Relaxed structures from a DFT study of an adatom of F on free-standing monolayer 2H-MoS2

They can include metastable forms and reference structures, such as a clean host or a free molecule. Learned potentials proposed many of the starting structures, and made any amorphous part.

A slab (FMo36S72, net moment 1 μB), relaxed in HSE06:
109
Lattice="18.902 0 0 -9.451 16.3696 0 0 0 19" pbc="T T F"
S -0.006 1.817 7.14
S 3.141 1.822 7.129
S 6.293 1.823 7.122
S 9.443 1.822 7.119
S 12.595 1.822 7.121
S 15.747 1.825 7.125
S -1.579 4.547 7.13
S 1.569 4.548 7.131
S 4.718 4.551 7.126
S 7.868 4.552 7.121
S 11.019 4.552 7.119
S 14.171 4.553 7.121
S -3.154 7.278 7.123
S -0.004 7.277 7.127
S 3.145 7.278 7.128
S 6.294 7.28 7.126
S 9.443 7.28 7.122
S 12.596 7.279 7.12
S -4.73 10.006 7.122
S -1.579 10.005 7.124
S 1.572 10.006 7.128
S 4.722 10.009 7.131
S 7.868 10.01 7.129
S 11.022 10.007 7.123
S -6.307 12.735 7.125
S -3.155 12.734 7.122
S -0.004 12.734 7.124
S 3.148 12.735 7.13
S 6.298 12.738 7.14
S 9.445 12.738 7.133
S -7.884 15.463 7.133
S -4.731 15.462 7.123
S -1.581 15.462 7.12
S 1.568 15.462 7.121
S 4.718 15.461 7.125
S 7.876 15.46 7.143
Mo 0.002 -0.002 8.696
Mo 3.15 0.001 8.674
Mo 6.296 0.003 8.669
Mo 9.444 0.003 8.668
Mo 12.59 0.004 8.67
Mo 15.736 0.009 8.669
Mo 1.569 2.731 8.682
Mo 4.72 2.732 8.673
Mo 7.869 2.732 8.668
Mo 11.018 2.733 8.667
Mo 14.167 2.736 8.67
Mo 17.319 2.731 8.682
Mo -0.005 5.46 8.677
Mo 3.145 5.459 8.676
Mo 6.295 5.46 8.672
Mo 9.444 5.46 8.668
Mo 12.595 5.461 8.667
Mo 15.745 5.46 8.672
Mo -1.58 8.187 8.673
Mo 1.57 8.188 8.676
Mo 4.72 8.188 8.676
Mo 7.87 8.188 8.673
Mo 11.021 8.187 8.669
Mo 14.172 8.188 8.669
Mo -3.155 10.915 8.67
Mo -0.005 10.916 8.673
Mo 3.145 10.916 8.677
Mo 6.295 10.917 8.682
Mo 9.449 10.913 8.674
Mo 12.598 10.915 8.671
Mo -7.877 13.642 8.678
Mo -4.729 13.643 8.671
Mo -1.58 13.644 8.669
Mo 1.569 13.645 8.672
Mo 4.719 13.646 8.682
Mo 7.878 13.64 8.696
S -0.006 1.832 10.235
S 3.149 1.82 10.224
S 6.297 1.821 10.217
S 9.444 1.823 10.215
S 12.591 1.825 10.215
S 15.737 1.832 10.224
S 4.722 4.55 10.221
S 7.871 4.55 10.217
S -1.584 4.554 10.224
S 1.571 4.553 10.226
S 11.019 4.551 10.215
S 14.167 4.553 10.218
S -3.157 7.279 10.219
S -0.007 7.28 10.223
S 3.145 7.278 10.224
S 6.296 7.277 10.221
S 9.447 7.277 10.217
S 12.596 7.278 10.216
S -4.729 10.005 10.218
S -1.581 10.007 10.219
S 1.568 10.007 10.223
S 4.718 10.004 10.226
S 7.874 10.004 10.224
S 11.025 10.002 10.219
S -6.3 12.731 10.222
S -3.154 12.734 10.218
S -0.007 12.736 10.219
S 3.14 12.736 10.225
S 6.287 12.73 10.235
S 9.459 12.718 10.228
S 7.895 15.449 10.218
S -7.86 15.46 10.228
S -4.725 15.461 10.219
S -1.58 15.464 10.216
S 1.565 15.465 10.218
S 4.707 15.467 10.224
F 8.486 15.107 11.881

A slab (FMo36S72, charge -1), relaxed in HSE06:
109
Lattice="18.902 0 0 -9.451 16.3696 0 0 0 19" pbc="T T F"
S -0.008 1.821 7.113
S 3.136 1.827 7.105
S 6.29 1.822 7.109
S 9.443 1.822 7.11
S 12.596 1.822 7.109
S 15.75 1.827 7.104
S -1.581 4.553 7.115
S 1.565 4.552 7.115
S 4.714 4.553 7.111
S 7.866 4.553 7.11
S 11.02 4.553 7.11
S 14.172 4.553 7.111
S -3.156 7.281 7.116
S -0.008 7.281 7.118
S 3.14 7.281 7.116
S 6.29 7.282 7.111
S 9.443 7.283 7.109
S 12.596 7.282 7.111
S -4.732 10.01 7.115
S -1.582 10.008 7.118
S 1.566 10.008 7.118
S 4.716 10.01 7.115
S 7.862 10.012 7.105
S 11.024 10.012 7.105
S -6.311 12.738 7.113
S -3.159 12.734 7.115
S -0.008 12.734 7.116
S 3.143 12.734 7.115
S 6.295 12.738 7.113
S 9.443 12.747 7.104
S -7.893 15.46 7.104
S -4.734 15.458 7.105
S -1.583 15.461 7.111
S 1.567 15.461 7.111
S 4.718 15.458 7.104
S 7.877 15.46 7.104
Mo 3.134 -0.001 8.641
Mo 15.752 0 8.64
Mo 9.443 10.928 8.641
Mo 6.29 0.002 8.654
Mo 9.443 0.003 8.658
Mo 12.596 0.002 8.654
Mo 1.565 2.731 8.659
Mo 4.714 2.731 8.654
Mo 7.867 2.732 8.656
Mo 11.019 2.732 8.656
Mo 14.172 2.731 8.654
Mo 17.321 2.732 8.659
Mo -0.008 5.462 8.663
Mo 3.141 5.461 8.661
Mo 6.291 5.462 8.658
Mo 9.443 5.463 8.656
Mo 12.595 5.462 8.658
Mo 15.745 5.461 8.661
Mo -1.583 8.19 8.665
Mo 1.567 8.19 8.665
Mo 4.717 8.191 8.661
Mo 7.868 8.193 8.654
Mo 11.019 8.193 8.654
Mo 14.169 8.191 8.661
Mo -3.158 10.917 8.664
Mo -0.008 10.917 8.665
Mo 3.142 10.917 8.663
Mo 6.293 10.92 8.659
Mo 12.593 10.92 8.659
Mo -4.736 13.645 8.659
Mo -1.584 13.645 8.661
Mo 1.568 13.645 8.661
Mo 4.72 13.645 8.659
Mo 7.876 13.651 8.663
Mo 11.01 13.651 8.663
Mo 9.442 16.365 8.663
S -0.008 1.816 10.208
S 3.137 1.811 10.2
S 6.288 1.821 10.201
S 9.443 1.823 10.203
S 12.598 1.821 10.201
S 15.749 1.811 10.2
S -1.583 4.548 10.209
S 1.567 4.548 10.209
S 4.716 4.548 10.205
S 14.17 4.548 10.205
S 7.868 4.552 10.203
S 11.018 4.552 10.203
S -3.16 7.279 10.21
S -0.008 7.279 10.212
S 3.144 7.279 10.21
S 6.296 7.283 10.205
S 9.443 7.285 10.201
S 12.591 7.283 10.205
S -4.737 10.01 10.209
S -1.584 10.009 10.212
S 1.568 10.009 10.212
S 4.721 10.01 10.209
S 7.876 10.02 10.2
S 11.01 10.019 10.2
S -6.315 12.74 10.208
S -3.162 12.738 10.209
S -0.008 12.738 10.21
S 3.146 12.738 10.209
S 6.299 12.741 10.208
S 9.443 12.75 10.218
S -7.896 15.458 10.218
S -4.747 15.466 10.2
S -1.587 15.466 10.205
S 1.571 15.466 10.205
S 4.731 15.467 10.2
S 7.879 15.458 10.219
F 9.437 14.559 11.896

A slab (FMo36S72, charge +1), relaxed in rev-vdW-DF2:
109
Lattice="19.0201 0 0 -9.5101 16.4719 0 0 0 19" pbc="T T F"
S 0.008 1.845 7.217
S 3.174 1.832 7.22
S 6.342 1.832 7.212
S 9.509 1.832 7.211
S 12.677 1.832 7.218
S 15.843 1.846 7.215
S -1.584 4.576 7.219
S 1.59 4.58 7.216
S 4.758 4.576 7.212
S 7.925 4.575 7.211
S 11.092 4.576 7.211
S 14.261 4.581 7.214
S -3.171 7.321 7.213
S 0.001 7.321 7.213
S 3.172 7.32 7.213
S 6.342 7.319 7.212
S 9.509 7.318 7.212
S 12.679 7.32 7.212
S -4.756 10.065 7.214
S -1.585 10.066 7.213
S 1.586 10.065 7.213
S 4.754 10.06 7.216
S 7.926 10.062 7.22
S 11.097 10.06 7.216
S -6.339 12.811 7.22
S -3.169 12.812 7.214
S 0 12.812 7.213
S 3.169 12.81 7.218
S 6.332 12.797 7.215
S 9.52 12.796 7.217
S -7.909 15.556 7.217
S -4.749 15.557 7.216
S -1.585 15.557 7.212
S 1.58 15.557 7.214
S 4.74 15.556 7.215
S 7.926 15.556 7.255
Mo 0.051 0.029 8.796
Mo 3.182 -0.002 8.789
Mo 6.344 0.002 8.783
Mo 9.507 0.002 8.781
Mo 12.669 -0.001 8.787
Mo 15.8 0.03 8.794
Mo -1.585 2.747 8.79
Mo 4.761 2.748 8.784
Mo 7.925 2.746 8.78
Mo 11.09 2.748 8.782
Mo 1.591 2.757 8.789
Mo 14.26 2.757 8.787
Mo -3.173 5.493 8.784
Mo 0.004 5.493 8.784
Mo 3.175 5.492 8.783
Mo 6.342 5.49 8.781
Mo 9.509 5.489 8.78
Mo 12.676 5.492 8.781
Mo -4.756 8.235 8.782
Mo -1.585 8.235 8.781
Mo 1.587 8.235 8.782
Mo 4.757 8.232 8.783
Mo 7.925 8.23 8.784
Mo 11.094 8.231 8.783
Mo -3.17 10.981 8.782
Mo 0.001 10.981 8.781
Mo 3.17 10.977 8.784
Mo 6.333 10.971 8.788
Mo 9.518 10.971 8.789
Mo 12.68 10.977 8.785
Mo -7.924 13.725 8.791
Mo -4.751 13.727 8.785
Mo -1.584 13.727 8.782
Mo 1.582 13.728 8.784
Mo 4.754 13.726 8.788
Mo 7.925 13.668 8.795
S 7.924 15.556 10.164
S 7.926 4.575 10.35
S -1.584 10.066 10.349
S 3.182 1.836 10.356
S 6.345 1.832 10.352
S 9.507 1.832 10.351
S 12.67 1.836 10.353
S 0.014 1.862 10.365
S 15.837 1.861 10.364
S -1.585 4.584 10.353
S 1.593 4.588 10.355
S 4.76 4.577 10.352
S 11.091 4.577 10.351
S 14.258 4.587 10.354
S -3.17 7.323 10.351
S 0.001 7.324 10.351
S 3.172 7.321 10.351
S 6.341 7.316 10.352
S 9.51 7.315 10.352
S 12.679 7.32 10.351
S -4.753 10.064 10.352
S 1.584 10.065 10.351
S 4.749 10.055 10.355
S 7.925 10.054 10.355
S 11.102 10.054 10.356
S -6.334 12.807 10.354
S -3.167 12.81 10.352
S -0.001 12.81 10.351
S 3.165 12.808 10.353
S 6.322 12.786 10.363
S 9.528 12.786 10.365
S -7.892 15.553 10.365
S -4.741 15.556 10.355
S -1.584 15.557 10.351
S 1.573 15.556 10.354
S 4.724 15.553 10.362
F 7.92 15.556 11.789

A slab (FMo81S162, charge +1), relaxed in r2SCAN+rVV10:
244
Lattice="28.5506 0 0 -14.2753 24.7256 0 0 0 19" pbc="T T F"
S 6.349 1.834 7.243
S 9.519 1.833 7.238
S 12.689 1.833 7.236
S 15.86 1.833 7.237
S 19.03 1.834 7.242
S 25.37 1.85 7.249
S 1.593 4.585 7.248
S 4.763 4.581 7.243
S 7.933 4.58 7.239
S 11.104 4.58 7.235
S 14.274 4.58 7.235
S 17.445 4.58 7.237
S 20.615 4.581 7.242
S 23.786 4.585 7.247
S -3.173 7.326 7.243
S 0.002 7.326 7.243
S 3.175 7.328 7.242
S 6.347 7.327 7.238
S 9.518 7.326 7.235
S 12.689 7.326 7.234
S 15.86 7.326 7.235
S 19.032 7.327 7.237
S 22.203 7.328 7.24
S -4.759 10.072 7.238
S -1.586 10.071 7.239
S 1.587 10.072 7.238
S 4.76 10.073 7.237
S 7.932 10.073 7.236
S 11.103 10.072 7.235
S 14.275 10.072 7.235
S 17.447 10.073 7.236
S 20.619 10.073 7.237
S -6.345 12.82 7.236
S -3.173 12.82 7.236
S 0.001 12.82 7.236
S 3.173 12.82 7.237
S 6.346 12.819 7.237
S 9.518 12.818 7.238
S 12.689 12.818 7.238
S 15.861 12.818 7.238
S 19.033 12.819 7.237
S -7.932 15.568 7.239
S -4.759 15.568 7.236
S -1.586 15.568 7.235
S 1.587 15.568 7.236
S 4.76 15.567 7.238
S 7.931 15.564 7.241
S 11.104 15.563 7.243
S 14.275 15.563 7.243
S 17.447 15.565 7.241
S -9.518 18.314 7.244
S -6.346 18.316 7.239
S -3.173 18.316 7.236
S 0.001 18.316 7.236
S 3.174 18.316 7.239
S 6.346 18.314 7.243
S 9.515 18.307 7.248
S 15.864 18.307 7.249
S 11.093 21.046 7.248
S 14.287 21.045 7.249
S -7.93 21.063 7.244
S -4.759 21.064 7.239
S -1.586 21.063 7.236
S 1.587 21.064 7.238
S 4.759 21.063 7.243
S -12.67 23.809 7.249
S -9.509 23.811 7.249
S -6.342 23.811 7.241
S -3.172 23.811 7.237
S -0.001 23.811 7.237
S 3.17 23.811 7.24
S 6.337 23.811 7.247
S 9.498 23.809 7.248
S 0.009 1.849 7.25
S 3.178 1.835 7.254
S 22.201 1.835 7.252
S -1.586 4.581 7.252
S 12.69 18.309 7.254
S -11.101 21.061 7.252
S 7.929 21.061 7.251
S 12.69 23.81 7.286
Mo 0.052 0.03 8.813
Mo 3.186 -0.001 8.81
Mo 6.352 0.003 8.801
Mo 9.52 0.002 8.795
Mo 12.689 0.002 8.792
Mo 15.858 0.002 8.794
Mo 19.027 0.003 8.8
Mo 22.192 -0.001 8.808
Mo 25.327 0.031 8.811
Mo 7.936 2.75 8.796
Mo 11.105 2.749 8.792
Mo 14.274 2.749 8.792
Mo -1.586 2.751 8.81
Mo 1.593 2.76 8.81
Mo 4.767 2.751 8.803
Mo 17.443 2.75 8.795
Mo 20.612 2.752 8.801
Mo 23.786 2.761 8.808
Mo -3.176 5.498 8.803
Mo 0.004 5.499 8.804
Mo 3.18 5.5 8.8
Mo 6.349 5.497 8.796
Mo 9.52 5.496 8.792
Mo 12.689 5.495 8.791
Mo 15.859 5.496 8.792
Mo 19.029 5.497 8.795
Mo 22.199 5.499 8.799
Mo -4.76 8.243 8.796
Mo -1.586 8.242 8.797
Mo 1.588 8.243 8.797
Mo 4.762 8.244 8.795
Mo 7.933 8.242 8.792
Mo 11.104 8.241 8.791
Mo 14.275 8.241 8.791
Mo 17.445 8.242 8.792
Mo 20.617 8.244 8.794
Mo -6.346 10.989 8.793
Mo -3.173 10.989 8.793
Mo 0.001 10.989 8.793
Mo 3.174 10.989 8.793
Mo 6.346 10.988 8.793
Mo 9.518 10.987 8.792
Mo 12.689 10.986 8.792
Mo 15.861 10.987 8.792
Mo 19.033 10.988 8.792
Mo -7.931 13.735 8.793
Mo -4.759 13.736 8.792
Mo -1.586 13.736 8.791
Mo 1.587 13.736 8.792
Mo 4.759 13.735 8.793
Mo 7.931 13.732 8.795
Mo 11.104 13.731 8.796
Mo 14.275 13.731 8.796
Mo 17.448 13.732 8.795
Mo -9.517 16.481 8.797
Mo -6.345 16.483 8.794
Mo -3.172 16.484 8.791
Mo 0 16.484 8.791
Mo 3.173 16.483 8.793
Mo 6.345 16.481 8.797
Mo 9.517 16.476 8.801
Mo 12.689 16.475 8.803
Mo 15.862 16.475 8.801
Mo -11.102 19.225 8.804
Mo -7.931 19.231 8.798
Mo -4.758 19.232 8.794
Mo -1.586 19.232 8.792
Mo 1.586 19.232 8.793
Mo 4.759 19.231 8.797
Mo 7.93 19.226 8.803
Mo 11.095 19.22 8.809
Mo 14.284 19.219 8.809
Mo 12.689 21.919 8.811
Mo -12.686 21.976 8.81
Mo -9.511 21.979 8.804
Mo -6.342 21.979 8.797
Mo -3.172 21.979 8.793
Mo 0 21.979 8.793
Mo 3.17 21.98 8.796
Mo 6.34 21.98 8.803
Mo 9.515 21.977 8.808
S 12.688 23.809 10.166
S 12.69 1.833 10.348
S 15.857 1.834 10.35
S 11.105 4.58 10.348
S 14.274 4.58 10.348
S 9.52 7.327 10.348
S 12.689 7.326 10.347
S 15.859 7.327 10.348
S 19.029 7.329 10.35
S -4.76 10.076 10.35
S 4.761 10.075 10.35
S 7.932 10.072 10.349
S 11.104 10.071 10.348
S 14.275 10.071 10.348
S 17.446 10.072 10.348
S 20.618 10.075 10.349
S -6.344 12.82 10.348
S -3.172 12.821 10.348
S 0 12.821 10.348
S 3.172 12.821 10.348
S 6.344 12.818 10.35
S 19.035 12.818 10.35
S -4.758 15.567 10.348
S -1.586 15.568 10.347
S 1.586 15.567 10.348
S -3.171 18.315 10.348
S 0 18.315 10.348
S -1.586 21.062 10.348
S 1.583 21.062 10.35
S -3.169 23.811 10.35
S -0.002 23.811 10.349
S 3.187 1.839 10.362
S 6.355 1.836 10.356
S 9.522 1.834 10.351
S 19.024 1.836 10.355
S 22.192 1.84 10.361
S 0.013 1.861 10.371
S 25.365 1.861 10.371
S -1.586 4.589 10.36
S 1.596 4.595 10.361
S 4.768 4.585 10.356
S 7.937 4.582 10.351
S 17.442 4.582 10.35
S 20.611 4.585 10.355
S 23.783 4.594 10.36
S -3.174 7.332 10.355
S 0.002 7.332 10.355
S 3.178 7.333 10.353
S 6.349 7.329 10.351
S 22.201 7.332 10.353
S -1.586 10.076 10.35
S 1.588 10.076 10.35
S 9.517 12.815 10.351
S 12.689 12.814 10.351
S 15.862 12.815 10.351
S -7.929 15.565 10.35
S 4.757 15.565 10.35
S 7.928 15.56 10.354
S 11.102 15.557 10.356
S 14.276 15.557 10.356
S 17.451 15.56 10.354
S -9.513 18.31 10.356
S -6.342 18.314 10.351
S 3.17 18.314 10.35
S 6.341 18.311 10.355
S 9.509 18.301 10.361
S 12.689 18.299 10.362
S 15.869 18.299 10.362
S 11.086 21.038 10.37
S 14.292 21.038 10.371
S -11.095 21.057 10.36
S -7.924 21.061 10.356
S -4.755 21.062 10.35
S 4.753 21.061 10.355
S 7.924 21.058 10.359
S -12.658 23.806 10.371
S -9.499 23.81 10.361
S -6.336 23.811 10.354
S 3.164 23.811 10.353
S 6.328 23.81 10.36
S 9.487 23.807 10.369
F 12.687 23.808 11.766

A slab (FMo36S72, net moment 1 μB), relaxed in rev-vdW-DF2:
109
Lattice="19.0201 0 0 -9.5101 16.4719 0 0 0 19" pbc="T T F"
S 0 1.828 7.07
S 3.168 1.83 7.063
S 6.34 1.83 7.059
S 9.51 1.83 7.058
S 12.681 1.83 7.061
S 15.851 1.83 7.065
S -1.583 4.573 7.066
S 1.585 4.574 7.065
S 4.755 4.575 7.061
S 7.925 4.576 7.059
S 11.095 4.576 7.058
S 14.267 4.576 7.061
S -3.168 7.32 7.061
S 0.002 7.319 7.063
S 3.171 7.32 7.063
S 6.34 7.321 7.061
S 9.51 7.321 7.059
S 12.682 7.321 7.059
S -4.753 10.065 7.06
S -1.582 10.065 7.061
S 1.587 10.065 7.063
S 4.757 10.067 7.065
S 7.924 10.068 7.064
S 11.098 10.065 7.06
S -6.339 12.811 7.062
S -3.168 12.81 7.06
S 0.002 12.81 7.061
S 3.174 12.811 7.066
S 6.342 12.813 7.071
S 9.512 12.812 7.065
S -7.925 15.555 7.065
S -4.753 15.555 7.06
S -1.584 15.555 7.059
S 1.585 15.555 7.061
S 4.756 15.556 7.065
S 7.927 15.555 7.065
Mo 6.342 -0.001 8.627
Mo 9.51 0 8.627
Mo 12.676 0 8.63
Mo 15.845 0.003 8.632
Mo -1.585 2.744 8.636
Mo 1.586 2.746 8.635
Mo 4.756 2.745 8.629
Mo 7.925 2.745 8.626
Mo 11.094 2.746 8.627
Mo 14.263 2.749 8.63
Mo -3.17 5.491 8.63
Mo 0.001 5.49 8.633
Mo 3.171 5.49 8.631
Mo 6.341 5.49 8.628
Mo 9.51 5.491 8.626
Mo 12.68 5.491 8.627
Mo -4.754 8.235 8.628
Mo -1.583 8.235 8.63
Mo 1.586 8.235 8.631
Mo 4.756 8.235 8.631
Mo 7.926 8.235 8.629
Mo 11.097 8.235 8.627
Mo -6.337 10.98 8.628
Mo -3.168 10.98 8.628
Mo 0.002 10.98 8.63
Mo 3.171 10.98 8.633
Mo 6.34 10.98 8.635
Mo 9.515 10.978 8.629
Mo -7.921 13.724 8.632
Mo -4.752 13.725 8.628
Mo -1.584 13.726 8.628
Mo 1.585 13.726 8.63
Mo 4.756 13.727 8.637
Mo 7.932 13.723 8.642
Mo -9.504 16.467 8.642
Mo -6.335 16.47 8.629
S 0.002 1.837 10.207
S 3.174 1.828 10.199
S 6.342 1.829 10.195
S 9.509 1.83 10.194
S 12.677 1.832 10.196
S 15.844 1.841 10.203
S -1.585 4.577 10.201
S 1.587 4.577 10.201
S 4.757 4.574 10.197
S 7.926 4.575 10.195
S 11.095 4.576 10.194
S 14.263 4.579 10.197
S -3.17 7.321 10.197
S 0.001 7.321 10.199
S 3.172 7.32 10.199
S 6.342 7.319 10.197
S 9.512 7.32 10.195
S 12.681 7.32 10.195
S -4.753 10.065 10.196
S -1.584 10.066 10.197
S 1.585 10.065 10.199
S 4.755 10.063 10.201
S 7.929 10.063 10.199
S 11.1 10.062 10.196
S -6.335 12.809 10.198
S -3.168 12.81 10.196
S 0 12.811 10.197
S 3.168 12.811 10.201
S 6.336 12.806 10.207
S 9.521 12.798 10.202
S 7.95 15.542 10.169
S -7.908 15.554 10.202
S -4.75 15.555 10.196
S -1.584 15.557 10.195
S 1.581 15.557 10.198
S 4.743 15.557 10.203
F 8.454 15.25 11.942

A slab (FMo81S162, net moment 1 μB), relaxed in r2SCAN+rVV10:
244
Lattice="28.5506 0 0 -14.2753 24.7256 0 0 0 19" pbc="T T F"
S -0.001 1.83 7.121
S 3.169 1.832 7.113
S 6.343 1.832 7.109
S 9.517 1.831 7.11
S 12.689 1.831 7.11
S 15.861 1.831 7.11
S 19.033 1.832 7.108
S 22.206 1.832 7.108
S 25.379 1.834 7.111
S -1.585 4.577 7.115
S 1.585 4.577 7.117
S 4.757 4.579 7.111
S 7.931 4.579 7.11
S 11.103 4.579 7.11
S 14.275 4.579 7.11
S 17.448 4.579 7.11
S 20.619 4.58 7.108
S 23.793 4.581 7.108
S -3.171 7.326 7.11
S 0.001 7.325 7.112
S 3.172 7.326 7.11
S 6.345 7.326 7.11
S 9.517 7.326 7.11
S 12.689 7.326 7.11
S 15.861 7.326 7.11
S 19.034 7.326 7.11
S 22.206 7.326 7.11
S -4.758 10.073 7.11
S -1.586 10.073 7.11
S 1.586 10.073 7.11
S 4.758 10.073 7.11
S 7.931 10.073 7.11
S 11.103 10.073 7.11
S 14.275 10.073 7.11
S 17.448 10.073 7.11
S 20.62 10.073 7.11
S -6.345 12.821 7.11
S -3.172 12.821 7.11
S 0 12.821 7.11
S 3.172 12.821 7.11
S 6.345 12.821 7.11
S 9.517 12.821 7.11
S 12.689 12.821 7.11
S 15.861 12.821 7.11
S 19.034 12.821 7.11
S -7.931 15.568 7.11
S -4.758 15.568 7.11
S -1.586 15.568 7.11
S 1.586 15.568 7.11
S 4.758 15.568 7.11
S 7.931 15.568 7.112
S 11.102 15.569 7.111
S 14.274 15.569 7.109
S 17.448 15.568 7.108
S -9.515 18.315 7.109
S -6.344 18.315 7.11
S -3.172 18.315 7.11
S 0 18.315 7.11
S 3.172 18.315 7.11
S 6.346 18.315 7.112
S 9.518 18.316 7.116
S 12.687 18.318 7.113
S 15.863 18.315 7.108
S -11.102 21.062 7.11
S -7.93 21.061 7.109
S -4.758 21.062 7.11
S -1.586 21.062 7.11
S 1.586 21.062 7.11
S 4.759 21.062 7.11
S 7.933 21.062 7.115
S 11.104 21.064 7.121
S 14.276 21.064 7.114
S -12.69 23.808 7.114
S -9.516 23.808 7.108
S -6.345 23.809 7.108
S -3.172 23.81 7.11
S 0 23.81 7.11
S 3.172 23.81 7.11
S 6.343 23.808 7.108
S 9.515 23.808 7.111
S 12.693 23.808 7.118
Mo 3.177 -0.002 8.666
Mo 6.345 0 8.664
Mo 9.517 0 8.666
Mo 12.689 0 8.666
Mo 15.861 0 8.666
Mo 19.033 0 8.664
Mo 22.2 0.001 8.665
Mo 25.371 0.004 8.663
Mo -1.587 2.747 8.674
Mo 1.585 2.747 8.674
Mo 4.758 2.747 8.667
Mo 7.93 2.748 8.665
Mo 11.103 2.747 8.666
Mo 14.275 2.747 8.666
Mo 17.448 2.747 8.666
Mo 20.618 2.748 8.663
Mo 23.789 2.752 8.665
Mo -3.173 5.495 8.667
Mo 0 5.495 8.671
Mo 3.172 5.494 8.669
Mo 6.345 5.495 8.666
Mo 9.517 5.495 8.666
Mo 12.689 5.495 8.666
Mo 15.861 5.495 8.666
Mo 19.034 5.495 8.666
Mo 22.205 5.495 8.664
Mo -4.758 8.242 8.666
Mo -1.586 8.242 8.666
Mo 1.586 8.242 8.666
Mo 4.758 8.242 8.666
Mo 7.931 8.242 8.666
Mo 11.103 8.242 8.666
Mo 14.275 8.242 8.666
Mo 17.448 8.242 8.666
Mo 20.62 8.242 8.666
Mo -6.345 10.989 8.666
Mo -3.172 10.989 8.666
Mo 0 10.989 8.666
Mo 3.172 10.989 8.666
Mo 6.345 10.989 8.666
Mo 9.517 10.989 8.666
Mo 12.689 10.989 8.666
Mo 15.861 10.989 8.666
Mo 19.034 10.989 8.666
Mo -7.931 13.736 8.666
Mo -4.758 13.736 8.666
Mo -1.586 13.736 8.666
Mo 1.586 13.736 8.666
Mo 4.758 13.736 8.666
Mo 7.931 13.736 8.666
Mo 11.103 13.736 8.666
Mo 14.275 13.737 8.665
Mo 17.448 13.736 8.666
Mo -9.517 16.484 8.665
Mo -6.345 16.484 8.666
Mo -3.172 16.484 8.666
Mo 0 16.484 8.666
Mo 3.172 16.484 8.666
Mo 6.345 16.484 8.667
Mo 9.517 16.484 8.669
Mo 12.689 16.484 8.667
Mo 15.862 16.483 8.664
Mo -11.101 19.23 8.665
Mo -7.93 19.23 8.665
Mo -4.758 19.231 8.666
Mo -1.586 19.231 8.666
Mo 1.586 19.231 8.666
Mo 4.759 19.231 8.666
Mo 7.931 19.231 8.671
Mo 11.103 19.232 8.674
Mo 14.279 19.228 8.666
Mo -12.686 21.976 8.669
Mo -9.515 21.977 8.665
Mo -6.344 21.978 8.665
Mo -3.172 21.978 8.666
Mo 0 21.978 8.666
Mo 3.172 21.978 8.666
Mo 6.344 21.979 8.667
Mo 9.516 21.979 8.674
Mo 12.696 21.975 8.681
Mo -14.269 24.721 8.681
S 0 1.837 10.234
S 3.176 1.829 10.225
S 6.346 1.831 10.22
S 9.517 1.831 10.221
S 12.689 1.831 10.221
S 15.861 1.831 10.221
S 19.033 1.832 10.22
S 22.202 1.834 10.219
S 25.371 1.84 10.225
S -1.588 4.581 10.226
S 1.587 4.58 10.228
S 4.76 4.578 10.223
S 7.931 4.579 10.221
S 11.103 4.579 10.221
S 14.275 4.579 10.221
S 17.448 4.579 10.221
S 20.619 4.579 10.22
S 23.789 4.582 10.221
S -3.173 7.326 10.222
S 0 7.327 10.224
S 3.172 7.326 10.221
S 6.345 7.326 10.221
S 9.517 7.326 10.221
S 12.689 7.326 10.221
S 15.861 7.326 10.221
S 19.034 7.326 10.221
S 22.206 7.326 10.221
S -4.758 10.073 10.221
S -1.586 10.073 10.221
S 1.586 10.073 10.221
S 4.758 10.073 10.221
S 7.931 10.073 10.221
S 11.103 10.073 10.221
S 14.275 10.073 10.221
S 17.448 10.073 10.221
S 20.62 10.073 10.221
S -6.345 12.821 10.221
S -3.172 12.821 10.221
S 0 12.821 10.221
S 3.172 12.821 10.221
S 6.345 12.821 10.221
S 9.517 12.821 10.221
S 12.689 12.821 10.221
S 15.861 12.821 10.221
S 19.034 12.821 10.221
S -7.931 15.568 10.221
S -4.758 15.568 10.221
S -1.586 15.568 10.221
S 1.586 15.568 10.221
S 4.758 15.568 10.221
S 7.931 15.568 10.223
S 11.104 15.567 10.223
S 14.276 15.567 10.22
S 17.448 15.568 10.22
S -9.516 18.314 10.221
S -6.345 18.315 10.222
S -3.172 18.315 10.221
S 0 18.315 10.221
S 3.172 18.315 10.221
S 6.344 18.315 10.224
S 9.516 18.314 10.228
S 12.693 18.313 10.225
S 15.865 18.312 10.221
S 14.286 21.049 10.227
S -11.099 21.06 10.223
S -7.929 21.062 10.221
S -4.758 21.062 10.221
S -1.586 21.062 10.221
S 1.586 21.062 10.221
S 4.758 21.063 10.222
S 7.928 21.063 10.226
S 11.098 21.06 10.234
S -12.672 23.807 10.227
S -9.512 23.808 10.221
S -6.345 23.81 10.22
S -3.172 23.81 10.221
S 0 23.81 10.221
S 3.172 23.81 10.221
S 6.34 23.811 10.221
S 9.506 23.812 10.225
S 12.716 23.794 10.204
F 13.31 23.45 11.892
